Relaxed surfaces of HgSn13Se26 (R-3)

Miller indices refer to the conventional cell with roughly a = 13.9 Å, c = 19.4 Å. A slab's termination, or an adsorbate's site, needn't be the most stable one. Unless it was free, the lattice is the bulk crystal's, which may come from another functional.

A (02-21) slab (2 Hg, 52 Se and 26 Sn atoms), relaxed in r2SCAN+rVV10 with the first 31 atoms held:
80
Lattice="13.8605 0 0 -6.9302 13.4134 0 0 0 25.5235" pbc="T T F"
Se 1.079 3.487 10.677
Sn 12.766 1.842 10.84
Se 10.685 0.048 10.871
Se -0.49 10.043 11.088
Sn -2.609 8.425 11.234
Se 9.09 6.729 11.347
Hg 6.93 4.916 11.427
Se 4.771 3.104 11.507
Sn 2.609 1.408 11.62
Se -6.44 13.203 11.766
Sn 1.094 7.991 12.014
Se 3.176 9.785 11.983
Se -1.079 6.346 12.177
Se 8.544 2.822 12.409
Sn 6.387 1.126 12.52
Se -2.675 12.903 12.655
Se 6.93 9.529 12.869
Sn 4.776 7.875 12.997
Se 2.727 6.075 13.072
Se 12.245 2.634 13.335
Sn 10.157 0.842 13.43
Se 1.041 12.625 13.572
Se -3.163 9.212 13.789
Sn 8.541 7.594 13.896
Se 6.385 5.895 14.015
Se 2.106 2.381 14.146
Sn 0 0.668 14.291
Se 4.824 12.368 14.436
Se 0.545 8.855 14.567
Sn -1.611 7.155 14.687
Se 10.093 5.537 14.793
Se -0.045 3.936 6.585
Se -1.64 10.56 7
Se 9.748 1.398 7.154
Se 3.789 3.812 7.504
Sn 11.902 2.595 7.565
Se 8.176 7.982 7.641
Sn -3.533 9.185 7.987
Se 2.128 10.646 8.014
Sn 1.604 2.627 8.249
Se 13.477 0.733 8.413
Sn 0.033 9.269 8.637
Se 7.397 3.882 8.782
Se -1.904 7.334 8.766
Se 3.212 0.563 9.096
Sn 5.275 2.344 9.064
Se 5.839 10.588 9.211
Se 1.687 7.261 9.458
Sn 3.694 9.19 9.504
Sn 9.037 1.97 9.73
Se 11.195 3.761 9.79
Se 6.896 0.298 9.89
Sn 7.424 8.737 10.19
Se -4.213 10.389 10.204
Se 5.338 7.014 10.37
Se 5.9 2.049 15.113
Sn 3.699 0.491 15.244
Se -5.349 12.094 15.292
Se 4.244 8.708 15.509
Se 0.004 5.262 15.686
Sn 2.124 6.975 15.752
Se 9.594 1.899 15.899
Sn 7.615 0.096 16.019
Se 8.004 8.363 16.412
Sn 5.793 6.642 16.481
Se -0.634 1.778 16.721
Se -1.342 12.11 16.833
Se 3.664 5.222 16.886
Sn 4.351 13.323 16.877
Hg 0.052 10.02 17.242
Sn 9.509 6.171 17.264
Se -2.247 7.918 17.302
Sn -5.978 13.281 17.525
Se 2.225 12.154 17.683
Se 3.119 1.061 17.858
Se 7.255 5.153 17.998
Se 1.516 8.169 18.071
Sn -0.681 5.899 18.29
Se 10.884 4.439 18.514
Se 5.995 11.951 18.513

A (3-1-24) slab (4 Hg, 104 Se and 52 Sn atoms), relaxed in r2SCAN+rVV10 with the first 92 atoms held:
160
Lattice="10.2477 0 0 1.7485 31.5173 0 0 0 30.8108" pbc="T T F"
Se 3.259 15.038 11.648
Se 9.304 30.896 11.716
Sn 5.503 7.235 11.785
Se 1.075 18.248 11.897
Se 5.371 2.494 12.018
Sn 3.324 10.437 12.034
Sn 1.047 13.497 12.182
Se 9.248 21.44 12.198
Se 3.296 5.686 12.319
Sn 9.116 16.7 12.431
Se 7.063 24.555 12.5
Se 1.113 8.897 12.568
Se 9.144 11.982 12.744
Sn 7.12 19.93 12.764
Se 4.864 27.75 12.789
Sn 4.844 22.981 12.92
Se 6.941 15.212 13.012
Se 2.73 30.932 13.02
Sn 2.657 26.193 13.171
Se 9.037 2.607 13.258
Se 4.908 18.388 13.302
Sn 10.727 29.406 13.414
Se 6.934 5.741 13.505
Se 2.664 21.453 13.526
Se 10.726 24.666 13.735
Sn 6.872 1.04 13.757
Se 4.767 8.931 13.778
Hg 2.623 16.799 13.757
Se 2.582 12.144 13.987
Se 8.559 27.856 14.009
Sn 4.766 4.192 14.1
Se 10.585 15.209 14.211
Sn 2.589 7.405 14.343
Se 6.456 30.99 14.256
Se 2.515 2.665 14.493
Se 8.552 18.385 14.501
Sn 10.649 10.616 14.593
Se 0.381 5.847 14.724
Sn 8.373 13.667 14.749
Se 6.349 21.615 14.77
Se 4.133 24.701 14.945
Se 8.43 9.042 15.014
Sn 6.377 16.898 15.082
Se 1.95 27.911 15.194
Se 6.245 12.157 15.316
Sn 4.198 20.1 15.331
Sn 1.922 23.16 15.479
Se 10.122 31.104 15.495
Se 4.17 15.35 15.617
Sn 9.99 26.363 15.729
Se 6.189 2.701 15.797
Se 1.987 18.56 15.866
Se 10.019 21.645 16.041
Se 3.99 5.896 16.087
Sn 7.995 29.594 16.062
Sn 3.97 1.127 16.217
Se 1.856 9.078 16.318
Se 7.815 24.875 16.309
Sn 1.782 4.338 16.468
Se 9.911 12.27 16.555
Se 5.782 28.051 16.6
Sn 9.853 7.551 16.711
Se 7.808 15.404 16.802
Se 3.538 31.116 16.823
Se 9.852 2.812 17.032
Sn 7.747 10.703 17.054
Se 5.641 18.594 17.076
Hg 3.497 26.462 17.054
Se 7.685 6.002 17.306
Se 3.456 21.807 17.285
Sn 5.64 13.855 17.397
Se 11.46 24.873 17.509
Se 5.582 9.136 17.553
Sn 3.463 17.068 17.64
Se 3.389 12.328 17.79
Se 9.426 28.048 17.799
Sn 1.276 20.28 17.891
Se 1.255 15.51 18.022
Sn 9.247 23.33 18.047
Se 7.223 31.279 18.067
Se 3.259 2.847 18.243
Se 9.304 18.705 18.311
Sn 7.251 26.561 18.38
Se 1.075 6.057 18.492
Se 7.119 21.82 18.613
Sn 5.072 29.763 18.629
Sn 1.047 1.306 18.777
Se 9.248 9.249 18.793
Se 5.044 25.013 18.914
Sn 9.116 4.509 19.026
Se 7.063 12.365 19.095
Se 2.861 28.223 19.163
Se 9.829 5.763 7.568
Se 7.662 9.013 7.71
Se 5.388 12.093 7.846
Se 2.981 15.153 8.02
Se 11.084 18.338 8.272
Se 8.903 21.564 8.544
Se 6.835 24.752 8.872
Se 4.766 27.95 9.18
Sn 8.226 7.069 9.293
Se 2.105 30.721 9.315
Sn 10.25 4.026 9.375
Se 8.255 2.381 9.468
Sn 6.193 10.255 9.504
Sn 3.885 13.268 9.579
Se 6.114 5.563 9.697
Sn 1.655 16.445 9.828
Se 4.087 8.755 9.936
Hg 1.681 7.137 10.085
Sn 9.726 19.665 10.062
Se 1.784 11.775 10.194
Se 9.802 14.968 10.423
Sn 7.629 22.846 10.42
Se 1.714 2.599 10.475
Se 7.647 18.162 10.694
Sn 5.512 26.004 10.729
Se 5.549 21.307 10.937
Sn 3.294 29.126 10.953
Sn 9.906 0.89 11.175
Se 9.59 5.699 11.245
Se 3.371 24.506 11.163
Se 7.662 8.788 11.342
Se 11.441 27.609 11.438
Sn 7.488 3.989 11.547
Se 5.461 11.99 11.521
Sn 7.131 7.754 19.264
Se 10.907 31.271 19.29
Se 4.926 15.652 19.373
Se 6.957 2.955 19.468
Se 5.028 6.045 19.566
Sn 4.713 10.853 19.636
Se 2.749 18.754 19.648
Sn 2.826 14.135 19.858
Se 10.818 21.953 19.874
Sn 10.855 17.256 20.082
Se 8.72 25.098 20.117
Se 2.657 9.144 20.336
Sn 8.738 20.415 20.391
Se 6.565 28.292 20.388
Se 4.336 31.486 20.617
Hg 2.69 4.606 20.726
Sn 6.642 23.595 20.749
Se 0.285 2.988 20.875
Sn 4.464 26.816 20.983
Se 8.505 6.18 21.114
Sn 2.234 29.992 21.231
Sn 8.426 1.488 21.307
Se 6.364 9.363 21.343
Sn 4.369 7.717 21.436
Sn 6.393 4.674 21.518
Se 4.015 12.539 21.495
Se 1.353 15.311 21.631
Se 9.532 18.509 21.939
Se 7.465 21.697 22.267
Se 5.283 24.923 22.539
Se 3.138 28.107 22.79
Se 10.98 31.167 22.964
Se 6.956 2.73 23.1
Se 4.79 5.98 23.243

A (22-43) slab (4 Hg, 104 Se and 52 Sn atoms), relaxed in r2SCAN+rVV10 with the first 62 atoms held:
160
Lattice="15.0979 0 0 -6.3622 23.1486 0 0 0 26.3581" pbc="T T F"
Se -0.313 11.407 11.027
Sn 4.305 15.527 11.035
Se 8.774 19.683 10.952
Se 5.654 3.108 11.177
Se 5.285 18.051 11.291
Sn -5.228 22.184 11.31
Sn 6.597 5.593 11.433
Se 11.337 9.795 11.43
Se 2.087 1.583 11.544
Se 7.616 8.133 11.705
Sn -2.745 12.333 11.71
Se 1.805 16.454 11.701
Se 7.32 23.059 11.845
Se -1.772 14.841 11.927
Hg 8.736 10.7 12.038
Sn 2.826 18.99 11.974
Sn -0.453 2.41 12.101
Se 4.146 6.559 12.148
Se 3.789 21.489 12.23
Se 0.568 4.946 12.374
Sn 5.118 9.067 12.365
Se 9.855 13.267 12.37
Se 0.286 19.817 12.531
Se 6.134 11.605 12.645
Sn -4.224 15.807 12.642
Se 12.187 3.349 12.784
Sn 1.24 22.365 12.765
Se -3.28 18.292 12.898
Sn 13.166 5.873 13.04
Se 2.687 9.993 13.048
Se 8.698 1.717 13.124
Se 8.324 16.658 13.235
Sn 3.635 12.541 13.308
Se -0.816 8.336 13.409
Se 5.143 0.158 13.488
Se 4.78 15.018 13.634
Sn 9.329 19.162 13.561
Se 10.739 6.84 13.713
Sn 6.288 2.635 13.814
Se -4.763 21.667 13.888
Se 1.225 13.459 13.999
Se 7.236 5.183 14.074
Sn 11.854 9.303 14.083
Se 6.841 20.033 14.224
Se -2.264 11.826 14.338
Sn 2.321 15.959 14.357
Se 3.788 3.571 14.477
Sn 7.784 22.517 14.48
Se 3.274 18.507 14.591
Se 9.354 10.23 14.749
Se 0.067 1.908 14.753
Sn 4.804 6.109 14.757
Se -0.229 16.835 14.892
Se 5.777 8.617 14.974
Sn 10.375 12.766 15.022
Hg 1.187 4.476 15.085
Sn 0.734 19.334 15.148
Se 11.694 0.335 15.195
Se -3.76 15.265 15.278
Sn 12.667 2.842 15.412
Se 2.306 7.043 15.417
Se 1.755 21.87 15.421
Se -3.091 20.229 6.63
Se -0.189 6.265 6.925
Sn 10.129 2.068 7.082
Se 1.152 10.856 7.051
Se 10.954 4.553 7.298
Se 5.715 12.875 7.273
Se 6.981 17.574 7.497
Sn 0.222 8.602 7.696
Se -4.893 19.202 7.677
Se 3.901 1.401 7.834
Se 9.184 7.839 7.817
Se 7.641 2.892 7.893
Sn 6.117 15.236 8.035
Se -2.134 9.506 8.232
Se -0.163 14.45 8.158
Sn -3.301 22.204 8.198
Sn 8.763 5.323 8.373
Se 3.673 16.087 8.383
Se 5.58 21.041 8.416
Sn -0.854 11.909 8.502
Se -5.765 22.797 8.628
Se 6.137 6.129 8.84
Sn 4.847 18.586 8.758
Hg 0.961 16.954 9.026
Sn 1.716 2.192 9.058
Se 2.569 4.608 9.089
Se -3.376 12.855 9.054
Se -1.621 17.778 9.079
Sn 7.178 8.626 9.188
Se 2.273 19.482 9.265
Se 14.232 2.954 9.386
Se 8.185 11.128 9.391
Sn -2.331 15.303 9.425
Sn 0.143 5.492 9.491
Se 4.724 9.626 9.578
Se 10.645 1.342 9.747
Sn 3.466 21.971 9.682
Sn 5.77 12.13 9.893
Se 10.246 16.135 9.993
Se 1.148 8.055 10.074
Se 0.839 22.879 10.127
Sn -3.931 18.699 10.158
Se 12.756 6.37 10.39
Sn 8.168 2.247 10.483
Se 6.801 14.66 10.481
Se -2.762 21.246 10.548
Se 3.295 13.038 10.597
Sn -1.316 8.829 10.823
Se 9.167 4.796 10.908
Se 7.836 13.569 15.44
Sn 3.386 9.644 15.626
Se -1.691 20.251 15.595
Se 13.61 5.397 15.694
Sn 8.784 16.141 15.875
Se 4.22 12.126 15.958
Se 10.201 3.713 16.093
Se 9.853 18.613 16.161
Sn -0.658 22.819 16.153
Se 0.82 10.367 16.323
Se 6.815 2.081 16.385
Se 6.282 16.853 16.388
Sn 11.065 6.342 16.498
Se 12.246 8.784 16.781
Sn 1.653 12.985 16.78
Sn 7.31 19.461 16.862
Se 8.724 7.283 17.044
Se 2.687 15.476 17.029
Se -3.254 23.007 16.981
Se 8.363 22.224 17.12
Sn 4.142 3.042 17.193
Sn 9.706 9.683 17.299
Se 5.239 5.581 17.44
Se -0.745 13.913 17.384
Sn 0.064 16.35 17.418
Se 10.774 12.237 17.606
Sn 5.916 23.05 17.717
Se 1.564 4.247 17.826
Se 1.241 18.792 17.777
Sn 2.77 6.549 17.922
Se 13.503 2.357 17.96
Sn 8.14 13.073 18.006
Sn -1.288 19.837 18.126
Se 4.105 8.975 18.17
Se 4.849 20.735 18.239
Hg 2.491 21.627 18.372
Sn 11.159 3.333 18.501
Se 9.227 15.515 18.479
Se 7.692 10.578 18.597
Sn 1.758 9.914 18.713
Se -1.987 17.422 18.703
Se -3.311 21.519 18.774
Se 0.051 22.145 18.801
Se 11.556 5.707 19.115
Se 5.924 13.789 19.055
Sn 6.649 16.32 19.07
Se 10.338 1.024 19.217
Se 0.888 7.633 19.42
Se 2.095 12.281 19.382

A (31-42) slab (4 Hg, 104 Se and 52 Sn atoms), relaxed in r2SCAN+rVV10 with the first 58 atoms held:
160
Lattice="10.2477 0 0 -6.7508 33.0405 0 0 0 26.8826" pbc="T T F"
Se 1.51 1.226 11.234
Se -1.818 17.867 11.229
Sn 7.498 11.699 11.393
Se 6.804 5.616 11.515
Se 3.389 22.162 11.485
Se 1.708 10.023 11.695
Sn 2.589 16.154 11.672
Se -1.689 26.519 11.74
Hg 0.874 3.899 11.869
Sn -2.501 20.42 11.869
Se 6.934 14.32 11.997
Se 3.538 30.816 12.042
Sn 2.657 24.685 12.065
Se 5.193 2.183 12.222
Se 1.856 18.677 12.252
Sn -2.253 29.14 12.344
Se 0.238 6.573 12.503
Se -3.185 22.972 12.508
Sn 9.547 0.312 12.584
Se 1.95 27.273 12.657
Se 5.371 10.829 12.751
Sn 4.628 4.772 12.871
Se 0.381 15.135 12.91
Se -3.025 31.69 12.941
Sn -0.473 9.163 13.095
Se 8.837 2.899 13.184
Se 5.582 19.463 13.206
Sn 4.766 13.435 13.401
Se 0.478 23.8 13.431
Se 3.893 7.325 13.452
Sn -0.395 17.69 13.481
Se -1.211 11.662 13.676
Se -4.466 28.227 13.698
Sn 4.844 21.963 13.787
Se 0.645 32.476 13.942
Se 3.99 15.99 13.972
Sn -0.257 26.353 14.012
Se -1 20.296 14.131
Se 2.422 3.853 14.226
Sn -5.175 30.813 14.298
Se 7.556 8.153 14.375
Se 4.133 24.553 14.379
Sn 6.624 1.986 14.539
Se 2.515 12.448 14.63
Se -0.821 28.943 14.66
Se 0.833 0.31 14.841
Sn 1.714 6.441 14.818
Se -2.563 16.805 14.886
Sn 6.872 10.706 15.014
Hg 3.497 27.226 15.014
Se 6.06 4.606 15.142
Sn 1.782 14.971 15.21
Se 2.664 21.102 15.188
Se 0.982 8.963 15.398
Se -2.432 25.509 15.368
Sn -3.127 19.426 15.489
Se 2.861 29.899 15.649
Se 6.189 13.258 15.653
Se 3.598 15.592 6.366
Sn 7.599 4.304 6.989
Se -0.781 10.947 6.955
Se -0.706 29.222 7.078
Se 6.501 6.703 7.254
Sn 3.379 8.869 7.531
Hg 2.97 13.458 7.498
Se -1.047 19.315 7.56
Se 0.405 3.033 7.822
Se 4.251 23.617 7.775
Se -2.712 15.188 7.878
Sn -1.923 12.837 8.149
Se -1.164 27.204 8.144
Sn 3.094 17.177 8.287
Se -5.974 31.676 8.271
Se 2.583 19.618 8.354
Se 5.743 3.233 8.641
Sn -1.81 21.432 8.645
Se -2.405 23.867 8.615
Se 1.091 7.839 8.666
Se 2.739 11.281 8.685
Se 2.647 28.076 8.66
Sn 3.339 25.676 8.842
Sn -1.654 30.514 9.043
Sn 0.092 0.863 9.085
Se 6.139 11.771 9.056
Se -0.898 4.4 9.257
Se -2.418 32.866 9.323
Sn 5.351 5.916 9.35
Sn 0.233 10.3 9.377
Se 0.98 16.196 9.368
Se -4.071 20.569 9.603
Sn 5.583 14.502 9.726
Sn 0.424 18.874 9.831
Se 4.623 8.449 9.921
Se 1.135 24.718 9.861
Se -3.71 29.181 9.956
Sn -4.617 23.174 10.097
Se 8.039 0.5 10.173
Se 4.804 17.088 10.232
Sn 0.506 27.36 10.213
Se -0.45 12.77 10.278
Se 3.084 4.975 10.445
Sn -4.513 31.658 10.573
Se 8.35 9.237 10.695
Se -0.207 21.366 10.692
Sn 7.304 3.022 10.813
Se 4.942 25.691 10.907
Se -0.013 29.987 10.986
Sn 2.401 7.543 11.126
Se 3.227 13.633 11.08
Se 1.144 17.493 15.803
Sn 1.97 23.582 15.757
Se 4.384 1.139 15.897
Se -0.571 5.434 15.975
Sn -2.933 28.104 16.069
Se 4.579 9.759 16.19
Se -3.979 21.888 16.187
Sn 2.134 32.508 16.31
Se 1.287 26.151 16.437
Se 4.822 18.355 16.604
Sn 3.865 3.766 16.669
Se -0.433 14.038 16.65
Se -3.668 30.625 16.71
Sn -1.26 7.951 16.786
Se 8.081 1.944 16.927
Se 3.236 6.407 17.021
Se -0.251 22.677 16.961
Sn 3.947 12.251 17.052
Sn -1.212 16.623 17.157
Se -1.806 10.556 17.28
Se 3.391 14.929 17.514
Sn 4.138 20.826 17.505
Sn -0.98 25.209 17.532
Se -4.979 26.725 17.626
Se 0.039 31.299 17.559
Sn 6.025 0.612 17.839
Se -1.768 19.354 17.827
Sn -5.969 30.263 17.798
Sn 1.032 5.45 18.04
Se 1.724 3.05 18.222
Sn 6.181 9.693 18.238
Se 1.632 19.844 18.198
Se 3.28 23.287 18.217
Se -1.372 27.892 18.241
Se 6.776 7.259 18.267
Se 1.788 11.507 18.529
Sn 1.277 13.948 18.596
Se 3.595 32.49 18.611
Se 5.535 3.921 18.739
Sn 6.295 18.289 18.734
Se -3.164 15.937 19.005
Se 0.12 7.508 19.107
Se 3.966 28.092 19.061
Se 5.419 11.811 19.323
Hg 1.401 17.667 19.385
Sn 0.992 22.256 19.352
Se -2.13 24.423 19.629
Se 5.077 1.904 19.805
Se 5.152 20.178 19.928
Sn -3.228 26.821 19.893
Se 0.773 15.533 20.516

A (02-21) slab (4 Hg, 104 Se and 52 Sn atoms), relaxed in r2SCAN+rVV10 with the first 60 atoms held:
160
Lattice="15.0979 0 0 -2.3735 24.628 0 0 0 25.737" pbc="T T F"
Se 1.415 5.855 10.891
Se 7.778 18.169 10.891
Sn 0.952 8.541 11.053
Se 0.313 11.213 11.084
Sn 7.314 20.855 11.053
Se 6.676 23.527 11.084
Se 7.961 4.239 11.302
Se -0.775 16.553 11.302
Sn 7.496 6.864 11.447
Sn -1.24 19.178 11.447
Hg 0 0 11.641
Se 6.981 9.564 11.56
Hg 6.362 12.314 11.641
Se -1.755 21.878 11.56
Se 14.479 2.75 11.721
Se 5.744 15.064 11.721
Sn 13.964 5.45 11.834
Sn 5.228 17.764 11.834
Se 13.499 8.075 11.979
Se 4.763 20.389 11.979
Se 6.049 1.101 12.197
Sn 5.41 3.773 12.228
Se 12.411 13.415 12.197
Sn 11.773 16.087 12.228
Se 4.947 6.459 12.39
Se 11.309 18.773 12.39
Se 3.761 11.841 12.622
Se 10.123 24.155 12.622
Sn 11.979 2.223 12.733
Sn 3.244 14.537 12.733
Se 11.505 4.868 12.869
Se 2.769 17.182 12.869
Se 10.46 10.197 13.082
Se 1.724 22.511 13.082
Sn 3.617 0.556 13.211
Sn 9.98 12.87 13.211
Se 2.959 3.203 13.286
Se 9.321 15.517 13.286
Se 1.895 8.64 13.549
Se 8.257 20.954 13.549
Sn 1.261 11.317 13.643
Sn 7.624 23.631 13.643
Se 9.552 1.694 13.786
Se 0.816 14.008 13.786
Se 8.449 6.995 14.003
Se -0.286 19.309 14.003
Sn 8.002 9.654 14.109
Sn -0.734 21.968 14.109
Se 1.119 0.036 14.229
Se 7.482 12.35 14.229
Se -0.038 5.45 14.36
Se 6.324 17.764 14.36
Sn -0.593 8.107 14.505
Sn 5.769 20.421 14.505
Se 13.949 10.764 14.65
Se 5.213 23.078 14.65
Se 6.43 3.865 14.781
Se 12.792 16.179 14.781
Sn 5.909 6.561 14.9
Sn 12.272 18.875 14.9
Se 2.305 6.632 6.786
Se 8.702 18.952 6.802
Se 0.181 17.365 7.196
Se 9.092 4.703 7.407
Se 1.962 11.408 7.358
Se 8.309 23.731 7.36
Se 0.437 3.296 7.72
Se 6.814 15.599 7.722
Sn 8.769 7.288 7.823
Sn 2.017 8.944 7.775
Se 9.187 10.605 7.816
Se 9.767 12.84 7.753
Sn 8.388 21.269 7.777
Se -0.239 22.125 7.871
Se 7.239 1.581 8.246
Sn -0.161 19.661 8.214
Se -1.175 13.958 8.285
Sn 0.4 5.781 8.464
Sn 6.773 18.094 8.458
Se -0.364 8.414 8.629
Se 6.01 20.732 8.624
Sn 7.074 4.109 8.848
Se 6.349 6.748 8.948
Sn 13.407 16.425 8.853
Se 13.957 0.064 9.005
Se 12.556 19.057 9.01
Se 5.247 12.349 9.054
Sn 13.551 2.66 9.281
Se 12.924 5.31 9.32
Sn 4.835 14.96 9.287
Se 4.208 17.622 9.328
Sn 11.797 13.116 9.489
Se 3.167 22.97 9.46
Sn 5.263 0.902 9.723
Se 4.505 3.596 9.685
Se 10.905 15.82 9.651
Sn 2.775 11.777 9.94
Sn 9.131 24.108 9.933
Se 3.376 9.034 10.001
Se 12.167 10.615 9.968
Se 9.741 21.37 10.007
Se 10.996 2.148 10.119
Se 2.285 14.463 10.098
Se 9.894 7.491 10.372
Se 1.239 19.701 10.43
Sn 0.806 22.43 10.397
Sn 9.588 10.187 10.475
Se 2.598 0.45 10.587
Se 8.848 12.871 10.833
Se 5.423 9.278 14.857
Se 11.829 21.59 15.071
Se 4.295 14.485 15.326
Se 12.998 2.24 15.353
Sn 12.644 4.919 15.453
Se 12.012 7.636 15.503
Sn 3.91 17.201 15.494
Se 3.311 19.976 15.523
Se 4.623 0.678 15.728
Se 10.904 12.961 15.776
Sn 10.322 15.605 15.833
Se 3.446 5.995 15.862
Se 9.855 18.335 15.917
Sn 4.027 3.35 15.962
Se 2.444 11.349 16.125
Se 8.791 23.67 16.145
Sn 10.473 1.639 16.238
Sn 1.789 13.963 16.218
Se 0.425 22.037 16.543
Sn 2.084 0.286 16.681
Se 8.825 9.821 16.674
Sn 8.303 12.541 16.704
Se 0.678 8.161 16.921
Se 7.039 20.504 16.945
Se 1.43 16.43 17.026
Se 10.153 4.084 17.052
Sn -0.08 10.782 17.082
Se 8.115 15.118 17.1
Sn 6.242 23.088 17.094
Se 1.74 2.779 17.162
Sn -1.979 21.736 17.338
Sn 6.132 9.516 17.377
Hg 7.659 3.794 17.465
Se 6.783 6.86 17.512
Hg -1.048 16.07 17.46
Sn 13.36 7.653 17.733
Sn 4.623 19.95 17.769
Se 8.563 0.89 17.899
Se -0.149 13.258 17.868
Se 13.113 19.23 17.864
Se 13.39 5.18 18.081
Se 6.282 11.964 18.192
Se 4.698 17.503 18.165
Se 5.339 3.358 18.287
Se 11.654 15.86 18.293
Se -2.248 24.021 18.345
Sn 4.26 6.371 18.478
Sn 10.599 18.35 18.523
Se 3.948 9.081 18.599
Se 13.072 9.943 18.74
Se 4.305 22.243 18.76

A (21-34) slab (4 Hg, 104 Se and 52 Sn atoms), relaxed in r2SCAN+rVV10 with the first 57 atoms held:
160
Lattice="10.2477 0 0 -1.7485 31.5173 0 0 0 27.3995" pbc="T T F"
Se 2.692 0.241 11.423
Sn 4.745 8.191 11.441
Sn 8.465 13.696 11.58
Se 6.214 5.885 11.714
Se 0.336 21.619 11.671
Se -0.381 11.41 11.888
Sn 1.875 19.343 11.852
Se 3.899 27.202 11.921
Sn 5.404 24.906 12.052
Se 9.266 1.313 12.167
Se 3.307 17.043 12.195
Se 2.57 6.891 12.368
Se 6.858 22.621 12.396
Sn -1.276 30.545 12.511
Se 0.229 28.25 12.642
Sn 4.002 4.591 12.711
Se 6.258 12.524 12.675
Se -0.338 18.049 12.849
Se 5.54 2.315 12.892
Sn 7.659 10.239 12.983
Sn 1.132 15.744 13.122
Se 3.185 23.693 13.14
Se 9.135 7.937 13.261
Se 2.563 13.487 13.431
Sn 4.608 21.456 13.458
Se 6.792 29.202 13.458
Sn 8.326 26.95 13.603
Se 1.874 3.291 13.664
Se 6.078 19.149 13.735
Sn 3.375 1.04 13.93
Hg 7.625 16.799 13.93
Se -0.478 24.666 13.908
Se 5.48 8.931 13.952
Se 9.172 14.449 14.125
Se 3.129 30.307 14.196
Sn 6.924 6.647 14.258
Se 8.458 4.395 14.402
Sn 0.395 12.141 14.402
Se 2.439 20.111 14.43
Se 6.115 25.66 14.599
Se 1.818 9.904 14.721
Sn 3.871 17.854 14.738
Sn 7.591 23.359 14.877
Se 5.34 15.548 15.012
Se -0.538 31.282 14.969
Sn 1.001 29.006 15.149
Se 4.773 5.348 15.218
Se 8.992 21.073 15.185
Sn 6.278 3.052 15.349
Se 8.392 10.976 15.464
Se 2.432 26.707 15.492
Se 7.733 0.767 15.693
Se 1.696 16.554 15.666
Sn -0.402 8.691 15.808
Se 1.103 6.396 15.939
Sn 3.127 14.254 16.008
Se 5.383 22.187 15.972
Se 7.425 20.311 6.292
Hg 7.875 29.255 6.792
Se 7.656 0.038 7.097
Sn 3.252 13.047 7.199
Se -0.22 26.473 7.246
Se 2.03 27.095 7.307
Se 1.113 5.372 7.487
Se 6.094 1.859 7.603
Se 7.462 5.774 7.556
Se 4.815 10.881 7.687
Se 1.135 11.559 7.812
Se 8.393 16.485 7.83
Se 7.993 22.103 7.792
Sn 6.825 18.539 7.987
Se 4.672 17.211 8.06
Se 1.486 22.5 8.168
Sn 3.773 30.142 8.181
Se 5.277 27.802 8.396
Hg 8.944 7.521 8.477
Se 0.365 1.832 8.577
Sn 9.283 4.203 8.562
Se 3.953 7.503 8.842
Sn -0.515 24.373 8.806
Sn 2.592 9.793 8.867
Sn 6.126 15.229 9.015
Se 7.648 12.972 9.051
Se 0.988 18.645 9.185
Sn -0.392 20.89 9.256
Se 7.076 2.746 9.532
Se 4.627 24.175 9.511
Sn 3.212 26.395 9.491
Sn 8.605 0.465 9.737
Se 3.94 13.921 9.783
Sn 1.856 6.121 9.867
Se 8.322 29.757 9.945
Se 0.442 8.494 9.965
Se 3.374 3.858 10.17
Sn 5.498 11.731 10.161
Sn 9.217 17.241 10.334
Se 7.621 19.469 10.26
Se 6.94 9.451 10.444
Se 0.405 14.995 10.576
Sn 2.483 22.923 10.625
Se 1.08 25.279 10.716
Se 4.624 30.768 10.699
Se 3.967 20.667 10.834
Sn 6.082 28.506 10.915
Se 9.925 4.827 11.019
Sn 1.231 2.538 11.121
Se 7.586 26.225 11.071
Se 3.305 10.509 11.277
Se 6.935 16.002 11.362
Se 4.683 11.959 16.032
Se -1.266 27.751 16.148
Sn 6.792 19.9 16.302
Sn 0.174 25.432 16.386
Se 4.138 1.776 16.486
Se 8.287 17.579 16.47
Se 7.645 7.402 16.796
Se 5.194 28.583 16.79
Sn 3.823 31.001 16.764
Sn 9.109 5.172 16.919
Se 1.751 23.186 16.862
Se 1.02 12.932 16.977
Se 0.449 2.973 17.063
Sn 2.563 10.71 17.213
Se 4.629 18.577 17.261
Se 4.074 8.474 17.512
Se 8.257 24.069 17.459
Sn 6.099 16.308 17.564
Se 7.626 14.097 17.697
Sn -0.342 21.566 17.839
Se 1.643 29.778 17.811
Sn 2.962 27.506 17.913
Se 7.051 3.812 18.037
Sn 8.449 1.589 18.074
Se 1.061 19.446 18.107
Sn 1.905 7.152 18.264
Se 0.446 9.395 18.342
Sn 5.504 12.638 18.395
Sn 6.995 29.766 18.393
Se 4.035 14.911 18.566
Hg 7.656 26.189 18.705
Se 7.644 20.497 18.8
Sn 9.193 18.145 18.865
Se 0.762 26.367 19.021
Se 4.87 31.49 19.198
Se 3.35 5.225 19.273
Sn 1.72 23.997 19.324
Se 0.124 0.37 19.437
Sn 1.201 3.887 19.361
Se 6.953 10.791 19.359
Se 4.677 26.265 19.431
Se 9.905 5.948 19.468
Se 3.308 11.524 19.663
Se 0.273 16.139 19.675
Se 6.915 17.09 20.007
Sn 4.861 9.331 20.073
Sn 8.351 14.769 20.312
Se 0.019 22.527 20.336
Se 7.553 28.099 20.275
Se 3.872 24.364 20.58
Se 0.649 2.113 21.057
